Relaxed point defects in ZrSn3O8 (Pmmm)

Each is one defect in a periodic cell, named by the atoms that it adds and removes. Nearby atoms may have rearranged, and its site needn't be the most stable one. Unless it was free, the lattice is the bulk crystal's, which may come from another functional.

O in place of one Sn atom (O65Sn23Zr8, charge -2), loosely relaxed in r2SCAN:
96
Lattice="-6.7752 0 6.4269 -6.7752 0 -6.4269 0 -13.5575 0" pbc="T T T"
O -6.722 -12.212 -4.807
O -6.809 -8.072 -4.813
O -6.748 -5.464 -4.843
Sn -6.758 -3.408 -4.832
O -6.744 -1.361 -4.834
Sn -6.776 -10.147 -4.731
O -8.837 -6.657 -3.267
O -8.08 -10.17 -3.195
Sn -3.399 -10.229 -3.176
Sn -10.162 -10.121 -3.175
Sn -6.797 -6.761 -3.224
O -4.714 -6.775 -3.238
Sn -10.146 -3.421 -3.22
O -8.069 -3.418 -3.228
O -5.445 -3.429 -3.217
O -8.801 -0.092 -3.232
O -4.686 -0.128 -3.174
Zr -6.744 -0.023 -3.199
O -5.475 -10.155 -3.127
O -10.23 -11.572 -1.84
O -10.179 -8.712 -1.844
Sn -10.176 -6.788 -1.655
Zr -10.14 -13.461 -1.601
O -6.745 -12.244 -1.616
O -3.353 -8.855 -1.618
O -6.771 -8.061 -1.628
Sn -3.398 -6.803 -1.635
O -6.775 -5.461 -1.611
O -3.364 -4.75 -1.639
O -10.147 -4.733 -1.613
Sn -6.766 -3.408 -1.611
O -10.151 -2.123 -1.63
O -3.37 -2.149 -1.594
O -6.749 -1.366 -1.587
Zr -3.363 -0.036 -1.598
O -3.317 -11.495 -1.541
Sn -6.825 -10.147 -1.544
Zr -13.504 -13.553 0.01
Zr -6.761 -13.541 0.007
O -5.39 -10.164 0.006
Sn -3.343 -10.152 0.015
O -1.21 -10.163 -0.002
O -8.036 -10.146 0.024
O -8.872 -6.79 -0.004
Sn -6.8 -6.789 -0.018
O -4.712 -6.773 -0.026
O -2.077 -6.775 -0.031
Sn -0.015 -6.781 -0.014
O -11.511 -6.727 -0.033
Sn -3.37 -3.451 -0.009
O -12.222 -3.437 -0.012
Sn -10.148 -3.396 -0.026
O -8.078 -3.413 -0.008
O -5.443 -3.439 -0.008
O -1.299 -3.432 -0.011
O -11.456 -0.049 0.014
O -8.811 -0.042 0.002
O -4.679 -0.035 0.012
O -2.032 -0.04 0.007
O -12.179 -9.961 0.144
O -10.721 -9.573 0.361
Zr -10.123 -13.51 1.613
O -6.752 -12.244 1.641
O -3.32 -11.459 1.599
Sn -6.809 -10.155 1.572
O -10.542 -8.868 1.603
O -3.321 -8.826 1.572
O -6.749 -8.067 1.591
Sn -3.396 -6.785 1.588
Sn -10.207 -6.74 1.551
O -6.826 -5.46 1.577
O -10.152 -4.718 1.59
O -3.376 -4.73 1.586
Sn -6.765 -3.408 1.595
O -10.148 -2.135 1.604
O -3.362 -2.134 1.583
O -6.757 -1.365 1.6
Zr -3.355 0 1.623
O -10.153 -11.618 1.887
O -8.879 -6.866 3.149
O -8.105 -10.095 3.216
O -5.487 -10.132 3.161
Sn -6.786 -6.774 3.179
O -4.738 -6.662 3.151
Sn -10.148 -3.413 3.199
O -8.077 -3.411 3.21
O -5.451 -3.432 3.202
O -4.689 -0.128 3.183
Zr -6.736 -0.028 3.217
O -8.797 -0.124 3.264
O -6.7 -12.187 4.828
Sn -6.733 -10.127 4.776
O -6.768 -8.075 4.8
O -6.826 -5.477 4.792
Sn -6.76 -3.413 4.813
O -6.741 -1.359 4.847

O in place of one Sn atom (O65Sn23Zr8, charge -4), loosely relaxed in r2SCAN:
96
Lattice="-6.7752 0 6.4269 -6.7752 0 -6.4269 0 -13.5575 0" pbc="T T T"
O -6.671 -8.066 -4.85
O -6.781 -1.328 -4.854
Sn -6.764 -10.144 -4.773
O -6.751 -5.439 -4.816
Sn -6.739 -3.371 -4.83
O -6.97 -12.202 -4.706
O -5.471 -10.16 -3.17
Sn -10.151 -10.042 -3.156
O -8.063 -9.972 -3.224
Sn -6.729 -6.759 -3.218
O -8.786 -6.713 -3.247
O -4.681 -6.639 -3.179
Sn -10.122 -3.386 -3.213
O -8.047 -3.394 -3.23
O -5.431 -3.38 -3.211
O -8.873 -0.21 -3.201
Zr -6.822 -0.058 -3.201
O -4.747 -0.067 -3.18
O -9.991 -11.586 -1.969
O -10.253 -8.723 -1.711
Zr -3.353 -13.487 -1.618
Zr -10.221 -13.436 -1.589
O -6.79 -12.223 -1.646
O -3.316 -11.408 -1.595
Sn -6.814 -10.129 -1.573
O -3.37 -8.78 -1.588
O -6.691 -8.034 -1.611
Sn -10.132 -6.785 -1.608
Sn -3.352 -6.746 -1.607
O -6.754 -5.438 -1.61
O -10.112 -4.719 -1.619
O -3.334 -4.693 -1.602
Sn -6.754 -3.394 -1.604
O -10.102 -2.127 -1.625
O -3.379 -2.092 -1.59
O -6.771 -1.358 -1.549
O -8.854 -13.526 0
Zr -6.801 -13.48 -0.003
O -4.694 -13.529 -0.002
O -2.046 -13.548 -0.001
Zr -13.43 -13.405 -0.002
O -11.855 -11.913 -0.01
O -12.222 -10.452 -0.006
O -5.39 -10.163 -0.001
O -8.008 -10.108 0
Sn -3.354 -10.109 -0.001
O -1.268 -10.063 0
Sn -6.749 -6.754 -0.002
Sn -13.491 -6.731 -0.002
O -8.799 -6.715 -0.002
O -4.668 -6.701 -0.002
O -2.019 -6.742 -0.002
O -11.452 -6.643 -0.003
O -12.206 -3.448 -0.002
Sn -10.132 -3.389 -0.002
O -8.059 -3.432 -0.002
O -5.429 -3.429 -0.002
Sn -3.356 -3.382 -0.002
O -1.285 -3.417 -0.001
O -11.469 -0.492 0.002
O -6.77 -1.357 1.546
Zr -3.352 -13.486 1.615
Zr -10.219 -13.442 1.593
O -6.79 -12.222 1.642
O -3.317 -11.407 1.593
Sn -6.812 -10.128 1.57
O -3.372 -8.779 1.585
O -6.69 -8.034 1.607
Sn -10.133 -6.785 1.603
Sn -3.352 -6.745 1.604
O -6.754 -5.438 1.606
O -10.113 -4.719 1.615
O -3.335 -4.691 1.598
Sn -6.754 -3.394 1.6
O -10.101 -2.129 1.622
O -3.381 -2.091 1.588
O -10.263 -8.724 1.709
O -10.006 -11.589 1.967
O -5.471 -10.161 3.17
Sn -10.152 -10.045 3.153
O -8.065 -9.971 3.218
Sn -6.729 -6.758 3.214
O -8.787 -6.716 3.242
O -4.681 -6.64 3.177
Sn -10.122 -3.388 3.211
O -8.047 -3.395 3.226
O -5.431 -3.379 3.208
O -8.872 -0.21 3.199
Zr -6.822 -0.056 3.198
O -4.747 -0.058 3.18
O -6.98 -12.201 4.702
Sn -6.77 -10.143 4.771
O -6.673 -8.066 4.846
O -6.753 -5.438 4.813
Sn -6.74 -3.37 4.827
O -6.78 -1.327 4.851

O in place of one Sn atom (O65Sn23Zr8, charge +1, atomic moments summing to 0.9 μB), loosely relaxed in r2SCAN:
96
Lattice="-6.7752 0 6.4269 -6.7752 0 -6.4269 0 -13.5575 0" pbc="T T T"
O -7.157 -10.753 -5.229
O -7.064 -12.086 -5.016
O -6.899 -8.121 -4.764
O -6.742 -5.454 -4.815
Sn -6.772 -3.383 -4.813
O -6.775 -1.268 -4.789
O -8.855 -13.541 -3.215
Zr -6.8 -13.511 -3.152
O -4.739 -13.476 -3.25
Sn -3.418 -10.129 -3.183
O -8.825 -6.76 -3.211
O -4.684 -6.813 -3.193
Sn -6.746 -6.731 -3.18
O -8.09 -3.393 -3.214
O -5.459 -3.389 -3.215
O -5.407 -10.108 -3.128
O -8.204 -10.442 -3.003
O -6.78 -1.31 -1.662
O -6.741 -12.203 -1.565
O -10.13 -11.447 -1.624
Sn -6.686 -10.108 -1.625
O -10.166 -8.82 -1.625
O -6.801 -8.052 -1.599
Sn -10.15 -6.777 -1.595
Sn -3.355 -6.788 -1.581
O -6.753 -5.442 -1.58
O -10.173 -4.725 -1.596
O -3.377 -4.729 -1.594
Sn -6.772 -3.392 -1.609
O -10.172 -2.104 -1.61
O -3.41 -2.107 -1.619
Zr -10.198 -0.008 -1.618
Zr -3.424 0 -1.618
O -3.35 -11.46 -1.544
O -3.236 -8.845 -1.519
O -12.154 -10.102 -0.113
O -11.513 -13.526 0.007
Sn -3.467 -10.154 0.038
Sn -10.137 -10.108 0.014
O -8.083 -10.131 -0.035
Sn -13.518 -6.785 0.014
O -11.47 -6.81 0.028
O -8.839 -6.757 0.007
Sn -6.767 -6.774 0.016
O -4.685 -6.803 0.015
O -2.033 -6.765 0.039
O -12.24 -3.352 0.001
Sn -10.159 -3.41 0.009
O -8.088 -3.377 -0.007
O -5.461 -3.368 -0.004
Sn -3.389 -3.411 -0.001
O -1.306 -3.354 -0.001
O -2.088 -0.073 -0.029
O -8.867 -0.011 -0.024
Zr -6.793 -0.008 0.009
O -4.718 -0.011 0.004
O -1.235 -10.488 0.066
O -5.485 -10.11 0.056
Zr -10.163 -13.53 1.6
O -6.815 -12.205 1.577
O -3.414 -11.463 1.612
O -10.114 -11.441 1.609
Sn -6.862 -10.135 1.602
O -10.081 -8.823 1.633
O -3.291 -8.84 1.614
O -6.789 -8.081 1.621
Sn -10.137 -6.78 1.625
Sn -3.375 -6.771 1.62
O -6.76 -5.467 1.615
O -10.171 -4.724 1.608
O -3.379 -4.721 1.604
Sn -6.774 -3.405 1.606
O -10.164 -2.096 1.613
O -3.391 -2.112 1.615
O -6.789 -1.343 1.609
Zr -3.391 -0.014 1.598
O -4.716 -13.552 3.194
Zr -6.795 -13.516 3.175
O -5.483 -10.165 3.16
Sn -3.458 -10.121 3.208
O -8.83 -6.757 3.236
Sn -6.765 -6.79 3.223
O -4.694 -6.798 3.221
Sn -10.158 -3.424 3.213
O -8.09 -3.436 3.213
O -5.456 -3.427 3.211
Sn -3.389 -3.427 3.216
O -8.866 0.001 3.22
O -8.091 -10.188 3.269
O -6.774 -1.392 4.729
O -6.749 -12.256 4.829
Sn -6.696 -10.171 4.811
O -6.804 -8.109 4.841
O -6.747 -5.494 4.836
Sn -6.771 -3.457 4.809
Zr -6.8 -0.177 6.31

O in place of one Sn atom (O65Sn23Zr8, charge -1, atomic moments summing to 0.9 μB), loosely relaxed in r2SCAN:
96
Lattice="-6.7752 0 6.4269 -6.7752 0 -6.4269 0 -13.5575 0" pbc="T T T"
O -6.721 -12.193 -4.812
O -6.793 -8.084 -4.822
O -6.765 -5.474 -4.832
Sn -6.759 -3.408 -4.829
O -6.747 -1.355 -4.835
Sn -6.801 -10.145 -4.719
O -4.7 -6.819 -3.255
Sn -10.179 -10.152 -3.17
Sn -3.412 -10.247 -3.168
O -8.102 -10.135 -3.175
Sn -6.787 -6.772 -3.222
O -8.846 -6.737 -3.236
Sn -10.145 -3.404 -3.221
O -8.071 -3.416 -3.226
O -5.444 -3.428 -3.219
O -8.803 -0.07 -3.231
O -4.685 -0.103 -3.178
Zr -6.743 -0.024 -3.2
O -5.477 -10.128 -3.141
O -10.241 -11.547 -1.794
O -10.226 -8.729 -1.744
Zr -10.138 -13.454 -1.601
O -6.745 -12.233 -1.622
O -3.346 -8.865 -1.62
O -6.762 -8.062 -1.623
Sn -3.393 -6.81 -1.635
Sn -10.174 -6.746 -1.629
O -6.771 -5.467 -1.617
O -3.364 -4.759 -1.645
O -10.143 -4.715 -1.61
Sn -6.764 -3.407 -1.612
O -3.368 -2.152 -1.589
O -10.151 -2.109 -1.63
O -6.747 -1.361 -1.59
Zr -3.362 -0.046 -1.601
O -3.31 -11.493 -1.537
Sn -6.822 -10.146 -1.54
Zr -13.508 -13.555 0.007
Zr -6.758 -13.536 0.003
O -5.391 -10.161 0.006
Sn -3.349 -10.153 0.025
O -8.044 -10.134 0.017
O -1.199 -10.149 0.002
O -8.866 -6.787 -0.001
Sn -6.785 -6.784 -0.015
O -4.701 -6.784 -0.024
O -2.077 -6.795 -0.025
Sn -0.02 -6.777 -0.012
O -11.507 -6.731 -0.022
Sn -3.369 -3.467 -0.009
O -12.222 -3.438 -0.01
Sn -10.146 -3.37 -0.021
O -8.076 -3.413 -0.008
O -5.441 -3.446 -0.008
O -1.298 -3.441 -0.01
O -11.458 -0.041 0.011
O -8.812 -0.032 0.003
O -4.678 -0.026 0.008
O -2.034 -0.032 0.007
O -12.125 -9.978 0.119
O -10.703 -9.662 0.295
O -10.524 -8.9 1.487
Zr -10.126 -13.501 1.61
O -6.752 -12.235 1.639
O -3.319 -11.461 1.602
Sn -6.81 -10.153 1.56
O -3.329 -8.835 1.61
O -6.742 -8.067 1.592
Sn -3.394 -6.787 1.592
Sn -10.193 -6.708 1.554
O -6.807 -5.464 1.585
O -10.149 -4.698 1.589
O -3.368 -4.739 1.602
Sn -6.763 -3.407 1.597
O -10.15 -2.116 1.609
O -3.363 -2.137 1.577
O -6.753 -1.361 1.596
Zr -3.357 -0.013 1.622
O -10.19 -11.578 1.84
O -8.875 -6.88 3.144
O -8.126 -10.086 3.19
O -5.495 -10.118 3.166
Sn -6.781 -6.78 3.182
O -4.719 -6.713 3.18
Sn -10.146 -3.403 3.201
O -8.076 -3.41 3.21
O -5.448 -3.431 3.204
O -4.688 -0.105 3.187
Zr -6.737 -0.031 3.209
O -8.802 -0.091 3.253
Sn -6.785 -10.138 4.747
O -6.712 -12.18 4.825
O -6.758 -8.088 4.809
O -6.818 -5.486 4.792
Sn -6.76 -3.413 4.812
O -6.746 -1.354 4.844

O in place of one Sn atom (O65Sn23Zr8, charge -3, atomic moments summing to 0.9 μB), loosely relaxed in r2SCAN:
96
Lattice="-6.7752 0 6.4269 -6.7752 0 -6.4269 0 -13.5575 0" pbc="T T T"
O -6.728 -1.31 -4.879
O -6.745 -8.056 -4.842
O -6.759 -5.428 -4.813
Sn -6.738 -3.361 -4.83
O -6.841 -12.174 -4.721
Sn -6.859 -10.103 -4.741
O -8.126 -10.058 -3.185
O -5.524 -10.114 -3.171
O -8.808 -6.716 -3.245
Sn -6.753 -6.745 -3.209
O -4.705 -6.667 -3.181
Sn -10.127 -3.404 -3.216
O -8.05 -3.38 -3.226
O -5.432 -3.383 -3.211
O -8.786 -0.173 -3.242
Zr -6.723 -0.068 -3.203
O -4.673 -0.143 -3.178
Sn -10.205 -10.061 -3.147
O -10.147 -11.637 -1.965
O -6.737 -12.234 -1.651
O -10.261 -8.751 -1.708
Zr -10.094 -13.515 -1.619
Zr -3.322 -13.514 -1.612
O -3.352 -11.426 -1.621
Sn -6.834 -10.137 -1.559
O -3.367 -8.806 -1.597
O -6.745 -8.045 -1.609
Sn -10.15 -6.819 -1.61
Sn -3.372 -6.766 -1.609
O -6.768 -5.435 -1.602
O -10.123 -4.75 -1.624
O -3.351 -4.708 -1.6
Sn -6.751 -3.39 -1.601
O -10.108 -2.155 -1.609
O -3.347 -2.104 -1.593
O -6.747 -1.35 -1.557
Zr -6.733 -13.48 0.003
O -1.994 -13.523 -0.005
Zr -13.415 -13.379 0.013
O -11.78 -11.458 0.008
O -8.039 -10.198 0
O -5.411 -10.15 -0.003
O -12.224 -10.144 0.018
Sn -3.386 -10.126 -0.008
O -1.297 -10.125 -0.008
Sn -6.776 -6.759 -0.001
Sn -13.518 -6.714 0
O -11.478 -6.672 -0.002
O -8.827 -6.725 -0.001
O -4.691 -6.734 -0.002
O -2.041 -6.748 -0.002
O -12.2 -3.439 0
Sn -10.129 -3.443 -0.003
O -8.061 -3.428 0
O -5.428 -3.417 0
Sn -3.355 -3.399 -0.001
O -1.281 -3.415 -0.001
O -11.415 -0.226 -0.004
O -8.786 -0.002 0.002
O -4.649 -0.002 0
Zr -10.103 -13.528 1.61
Zr -3.315 -13.51 1.611
O -3.347 -11.423 1.6
Sn -6.83 -10.137 1.556
O -3.368 -8.805 1.584
O -6.747 -8.045 1.609
Sn -10.151 -6.818 1.606
Sn -3.371 -6.766 1.606
O -6.768 -5.434 1.6
O -10.124 -4.75 1.62
O -3.351 -4.707 1.599
Sn -6.751 -3.388 1.601
O -10.107 -2.156 1.608
O -3.349 -2.104 1.587
O -6.75 -1.348 1.566
O -6.733 -12.233 1.654
O -10.261 -8.752 1.699
O -10.206 -11.625 1.906
Sn -10.214 -10.066 3.134
O -8.132 -10.082 3.177
O -5.523 -10.111 3.171
O -8.808 -6.717 3.241
Sn -6.752 -6.742 3.207
O -4.706 -6.667 3.177
Sn -10.128 -3.409 3.214
O -8.051 -3.378 3.226
O -5.432 -3.381 3.211
O -8.788 -0.133 3.235
Zr -6.716 -0.064 3.211
O -4.672 -0.142 3.172
O -6.797 -12.165 4.743
Sn -6.857 -10.099 4.736
O -6.745 -8.058 4.838
O -6.759 -5.428 4.812
Sn -6.739 -3.357 4.83
O -6.735 -1.305 4.882

Zr in place of one O atom (O63Sn24Zr9, charge +2), loosely relaxed in r2SCAN:
96
Lattice="-6.7752 0 6.4269 -6.7752 0 -6.4269 0 -13.5575 0" pbc="T T T"
O -6.541 -8.041 -4.997
O -6.697 -1.352 -4.87
O -6.886 -12.259 -4.787
Sn -6.97 -10.234 -4.849
O -6.773 -5.425 -4.754
Sn -6.746 -3.374 -4.808
O -5.541 -10.133 -3.274
O -8.755 -6.862 -3.299
Sn -3.476 -10.093 -3.192
O -8.167 -9.981 -3.235
Sn -6.688 -6.801 -3.22
O -4.647 -6.69 -3.224
O -5.433 -3.382 -3.198
Sn -3.361 -3.391 -3.177
O -8.07 -3.346 -3.215
O -8.868 -0.187 -3.248
Zr -6.816 -0.077 -3.193
O -4.74 -0.076 -3.198
O -9.983 -11.611 -1.932
O -6.82 -12.205 -1.677
Sn -9.986 -6.687 -1.685
Zr -10.2 -0.112 -1.663
Zr -3.414 -13.538 -1.597
O -3.464 -11.439 -1.616
Sn -6.819 -10.147 -1.64
O -3.515 -8.807 -1.599
O -10.365 -8.716 -1.625
O -6.749 -8.086 -1.609
Sn -3.401 -6.771 -1.598
O -6.796 -5.482 -1.629
O -10.082 -4.702 -1.646
O -3.327 -4.732 -1.607
Sn -6.764 -3.411 -1.598
O -10.171 -2.151 -1.577
O -3.396 -2.106 -1.572
O -6.828 -1.341 -1.535
Zr -0.023 -13.551 -0.001
Zr -6.806 -13.488 0
O -4.741 -13.523 0
O -11.474 -13.353 0
O -8.915 -13.301 0
Sn -10.004 -10.918 0
O -8.098 -10.212 0.001
O -5.557 -10.181 0.001
Sn -3.546 -10.143 0
O -1.53 -10.138 0.001
Zr -11.665 -8.758 -0.002
O -8.803 -6.793 0
Sn -6.737 -6.759 0
O -2.091 -6.804 0
O -11.407 -6.679 0
O -4.699 -6.729 0
Sn -0.115 -6.493 -0.001
O -12.204 -3.509 0
Sn -10.136 -3.472 0
O -8.083 -3.455 0
O -5.447 -3.461 0
O -1.275 -3.468 0
Sn -3.367 -3.428 0
O -2.093 0 0
O -6.829 -1.342 1.534
Zr -3.414 -13.538 1.597
O -3.461 -11.439 1.616
Sn -6.821 -10.148 1.642
O -3.513 -8.807 1.599
O -10.364 -8.716 1.624
O -6.748 -8.086 1.609
Sn -3.401 -6.771 1.597
O -6.796 -5.482 1.629
O -10.082 -4.702 1.646
O -3.328 -4.732 1.607
Sn -6.764 -3.411 1.598
O -10.169 -2.151 1.577
O -3.396 -2.106 1.572
O -6.821 -12.207 1.677
Sn -9.987 -6.687 1.684
Zr -10.2 -0.112 1.663
O -9.984 -11.611 1.933
Sn -3.477 -10.093 3.193
O -8.166 -9.983 3.239
Sn -6.688 -6.801 3.22
O -4.646 -6.69 3.224
O -5.433 -3.382 3.198
Sn -3.361 -3.391 3.177
O -8.07 -3.345 3.215
O -8.868 -0.184 3.249
Zr -6.816 -0.079 3.192
O -4.74 -0.072 3.197
O -5.54 -10.134 3.272
O -8.755 -6.864 3.299
O -6.887 -12.263 4.785
O -6.774 -5.422 4.752
Sn -6.746 -3.374 4.808
Sn -6.964 -10.237 4.852
O -6.696 -1.353 4.87
O -6.541 -8.037 4.995

Zr in place of one O atom (O63Sn24Zr9, charge +4), relaxed in r2SCAN:
96
Lattice="-6.7752 0 6.4269 -6.7752 0 -6.4269 0 -13.5575 0" pbc="T T T"
O -6.344 -12.358 -4.819
Sn -8.111 -11.555 -4.818
Zr -5.457 -8.963 -4.822
O -7.096 -7.931 -4.82
O -6.711 -5.415 -4.819
Sn -6.784 -3.397 -4.82
O -6.788 -1.374 -4.823
O -8.676 -13.254 -3.441
O -4.816 -7.073 -3.371
O -8.137 -10.257 -3.263
O -5.351 -10.051 -3.183
O -8.974 -6.655 -3.193
Sn -6.958 -6.636 -3.178
Sn -10.172 -3.486 -3.186
O -8.1 -3.506 -3.204
Sn -3.403 -3.327 -3.203
O -5.481 -3.22 -3.182
Zr -6.494 -0.181 -3.166
O -4.5 -0.072 -3.112
O -6.673 -12.221 -1.694
Sn -6.764 -10.156 -1.682
O -6.888 -8.077 -1.662
O -3.527 -4.731 -1.686
O -10.012 -2.077 -1.661
Zr -9.848 -13.523 -1.644
Zr -3.074 -13.521 -1.569
O -10.107 -11.434 -1.624
O -3.329 -11.431 -1.596
O -10.046 -8.79 -1.573
O -3.274 -8.788 -1.639
Sn -10.267 -6.771 -1.574
Sn -3.493 -6.77 -1.637
O -6.728 -5.447 -1.576
Sn -6.804 -3.393 -1.579
O -3.238 -2.075 -1.551
O -10.3 -4.732 -1.528
O -6.903 -1.329 -1.548
O -5.449 -10.08 -0.057
Sn -3.447 -10.023 -0.056
O -11.275 -0.075 -0.103
O -4.564 -0.016 -0.096
Zr -6.652 -13.483 0.004
Sn -9.979 -10.182 -0.032
O -7.978 -10.213 -0.002
O -12.124 -10.052 -0.033
O -4.772 -6.858 -0.03
Sn -6.819 -6.792 0
O -8.903 -6.739 -0.004
O -2.199 -6.652 -0.02
Sn -0.183 -6.634 -0.034
Sn -3.397 -3.487 -0.027
O -1.325 -3.508 -0.01
O -8.108 -3.427 0.026
O -5.458 -3.357 -0.006
Sn -10.178 -3.329 -0.009
O -12.256 -3.23 -0.03
Zr -13.269 -0.172 -0.048
O -8.708 -13.419 0.056
O -1.36 -10.26 0.051
O -1.902 -13.251 0.225
O -11.591 -7.074 0.159
Zr -10.07 -13.531 1.606
O -6.53 -12.169 1.608
O -10.144 -11.429 1.605
O -3.375 -11.397 1.607
Sn -6.67 -10.123 1.607
O -3.415 -8.804 1.605
O -6.866 -8.092 1.607
Sn -3.49 -6.762 1.607
Sn -10.114 -6.61 1.608
O -6.793 -5.482 1.608
O -3.5 -4.735 1.608
O -10.311 -4.636 1.609
Sn -6.767 -3.391 1.607
O -3.31 -2.168 1.607
O -10.117 -2.049 1.606
O -6.633 -1.285 1.605
Zr -3.51 -0.199 1.605
Zr -6.651 -13.489 3.208
O -8.708 -13.426 3.157
Sn -9.978 -10.174 3.24
O -7.977 -10.214 3.215
O -4.772 -6.861 3.245
Sn -6.819 -6.793 3.215
O -8.903 -6.739 3.221
O -8.108 -3.424 3.189
O -5.458 -3.355 3.221
O -5.45 -10.076 3.27
Sn -3.448 -10.019 3.267
O -4.562 -0.023 3.307
O -6.727 -5.447 4.789
Sn -6.803 -3.393 4.793
O -6.898 -1.328 4.766
O -6.672 -12.219 4.903
Sn -6.766 -10.156 4.894
O -6.89 -8.077 4.878

Zr in place of one O atom (O63Sn24Zr9, charge +6), loosely relaxed in r2SCAN:
96
Lattice="-6.7752 0 6.4269 -6.7752 0 -6.4269 0 -13.5575 0" pbc="T T T"
O -6.763 -8.106 -4.874
O -6.826 -1.273 -4.937
O -6.825 -12.186 -4.791
Sn -6.809 -10.15 -4.832
O -6.605 -5.472 -4.762
Sn -6.801 -3.385 -4.837
O -4.515 -7.299 -3.351
O -8.937 -0.018 -3.26
O -4.82 -13.463 -3.238
O -8.075 -10.063 -3.227
O -5.48 -10.062 -3.224
Zr -3.65 -9.401 -3.184
O -8.826 -6.816 -3.217
Sn -6.78 -6.846 -3.242
O -8.122 -3.343 -3.241
Sn -3.431 -3.282 -3.213
O -5.488 -3.227 -3.229
Zr -6.907 -0.062 -3.236
O -3.268 -11.311 -1.867
O -10.115 -11.485 -1.753
O -6.889 -12.178 -1.677
O -6.674 -5.478 -1.7
O -10.236 -4.734 -1.651
O -3.392 -4.682 -1.711
Zr -10.194 -0.023 -1.652
Sn -6.805 -10.133 -1.619
O -10.134 -8.868 -1.572
O -6.689 -8.086 -1.597
Sn -10.133 -6.797 -1.622
Sn -6.815 -3.392 -1.637
O -10.187 -2.081 -1.619
O -3.476 -2.063 -1.561
Zr -3.695 -0.066 -1.558
Sn -3.266 -6.673 -1.546
O -6.888 -1.276 -1.535
O -3.332 -8.734 -1.392
O -11.629 -13.367 -0.134
O -2.235 -13.412 -0.112
Sn -10.055 -10.333 -0.148
O -5.381 -10.299 -0.091
O -1.217 -10.236 -0.081
Sn -10.211 -3.422 -0.077
Zr -6.963 -13.427 -0.023
O -4.865 -13.387 0.044
Zr -0.185 -13.424 -0.024
Sn -3.289 -10.208 -0.009
O -8.045 -10.112 0.049
O -11.39 -6.837 0.047
O -8.789 -6.815 0
Sn -13.482 -6.708 0.02
Sn -6.688 -6.703 -0.043
O -4.637 -6.667 -0.029
O -1.992 -6.658 0.038
O -8.151 -3.491 -0.047
Sn -3.437 -3.464 0.013
O -1.368 -3.495 0.008
O -12.268 -3.442 -0.017
O -5.499 -3.449 -0.04
O -9.035 -13.337 0.086
O -12.096 -10.2 0.071
O -6.872 -1.37 1.409
Sn -6.553 -10.036 1.535
O -3.366 -8.831 1.535
O -6.634 -8.037 1.538
Sn -10.054 -6.525 1.55
Sn -6.828 -3.441 1.543
O -10.267 -2.063 1.518
Zr -10.508 -0.124 1.501
O -3.343 -11.442 1.599
Sn -3.361 -6.772 1.607
O -6.831 -5.47 1.634
O -3.475 -4.719 1.638
O -10.184 -4.588 1.642
O -3.43 -2.08 1.555
Zr -3.445 0 1.579
O -7.03 -12.145 1.794
O -10.038 -11.057 1.791
O -8.965 -0.095 3.143
Sn -8.537 -11.73 3.177
O -5.39 -10.127 3.205
Sn -3.329 -10.072 3.155
O -8.025 -9.82 3.186
O -8.832 -7.01 3.154
Sn -6.699 -6.805 3.196
O -4.662 -6.843 3.212
Sn -3.431 -3.39 3.187
O -8.133 -3.216 3.19
O -5.553 -3.109 3.194
Zr -6.679 -0.534 3.198
O -4.785 -0.002 3.189
O -7.02 -12.171 4.557
O -6.78 -5.477 4.764
Sn -6.836 -3.448 4.837
Sn -6.565 -10.027 4.862
O -6.685 -8.032 4.86
O -6.877 -1.375 4.974

Zr in place of one O atom (O63Sn24Zr9, charge +3, atomic moments summing to 0.8 μB), loosely relaxed in r2SCAN:
96
Lattice="-6.7752 0 6.4269 -6.7752 0 -6.4269 0 -13.5575 0" pbc="T T T"
O -6.493 -8.074 -5
O -6.901 -12.267 -4.799
Sn -6.941 -10.244 -4.831
O -6.737 -5.434 -4.77
Sn -6.755 -3.377 -4.809
O -6.766 -1.348 -4.836
O -5.503 -10.117 -3.276
O -8.725 -6.863 -3.302
Sn -3.441 -10.085 -3.184
O -8.143 -10.022 -3.204
Sn -6.655 -6.791 -3.228
O -4.611 -6.73 -3.236
O -8.077 -3.368 -3.213
O -5.439 -3.364 -3.201
Sn -3.367 -3.403 -3.174
O -8.951 -0.111 -3.211
Zr -6.906 -0.054 -3.184
O -4.813 -0.075 -3.172
O -10.184 -11.575 -1.875
O -6.862 -12.177 -1.658
Sn -9.951 -6.696 -1.687
Zr -10.347 -0.151 -1.684
Zr -3.461 -13.536 -1.592
O -3.441 -11.439 -1.62
Sn -6.733 -10.119 -1.646
O -10.289 -8.762 -1.594
O -3.47 -8.808 -1.594
O -6.71 -8.068 -1.613
Sn -3.378 -6.77 -1.594
O -6.762 -5.474 -1.635
O -10.102 -4.712 -1.647
O -3.336 -4.731 -1.603
Sn -6.769 -3.402 -1.599
O -10.158 -2.153 -1.573
O -3.395 -2.097 -1.582
O -6.903 -1.325 -1.53
O -11.546 -13.473 0.001
Zr -6.835 -13.486 0
O -4.795 -13.503 0.001
O -8.997 -13.132 -0.001
Sn -9.701 -11.099 0
O -5.495 -10.182 0.001
O -8.013 -10.098 0
Sn -3.483 -10.145 0
O -1.47 -10.135 0.001
Zr -11.567 -8.777 -0.001
O -8.777 -6.783 0
O -2.063 -6.806 0
O -11.383 -6.719 0
Sn -6.709 -6.741 0
O -4.675 -6.734 0
Sn -0.08 -6.538 -0.001
O -12.207 -3.465 0
Sn -10.14 -3.488 0
O -8.088 -3.477 0
O -1.283 -3.462 0
O -5.452 -3.418 0
Sn -3.371 -3.419 0
O -2.149 -0.007 -0.001
Zr -0.096 -0.03 0
O -6.904 -1.326 1.529
Zr -3.459 -13.536 1.592
O -3.438 -11.439 1.62
Sn -6.734 -10.119 1.647
O -10.289 -8.763 1.594
O -3.468 -8.807 1.594
O -6.71 -8.068 1.613
Sn -3.378 -6.769 1.593
O -6.762 -5.474 1.635
O -10.101 -4.712 1.647
O -3.336 -4.731 1.602
Sn -6.769 -3.403 1.599
O -10.156 -2.153 1.572
O -3.395 -2.097 1.582
O -6.863 -12.178 1.658
Sn -9.952 -6.697 1.686
Zr -10.344 -0.151 1.684
O -10.183 -11.575 1.875
Sn -3.442 -10.084 3.183
O -8.142 -10.022 3.207
Sn -6.655 -6.791 3.228
O -4.61 -6.73 3.236
O -8.077 -3.367 3.213
O -5.439 -3.363 3.201
Sn -3.367 -3.403 3.173
O -8.951 -0.109 3.213
Zr -6.906 -0.055 3.183
O -4.813 -0.071 3.171
O -5.503 -10.118 3.274
O -8.726 -6.865 3.302
O -6.902 -12.269 4.798
Sn -6.938 -10.246 4.833
O -6.737 -5.433 4.769
Sn -6.755 -3.377 4.809
O -6.763 -1.348 4.836
O -6.492 -8.072 4.998
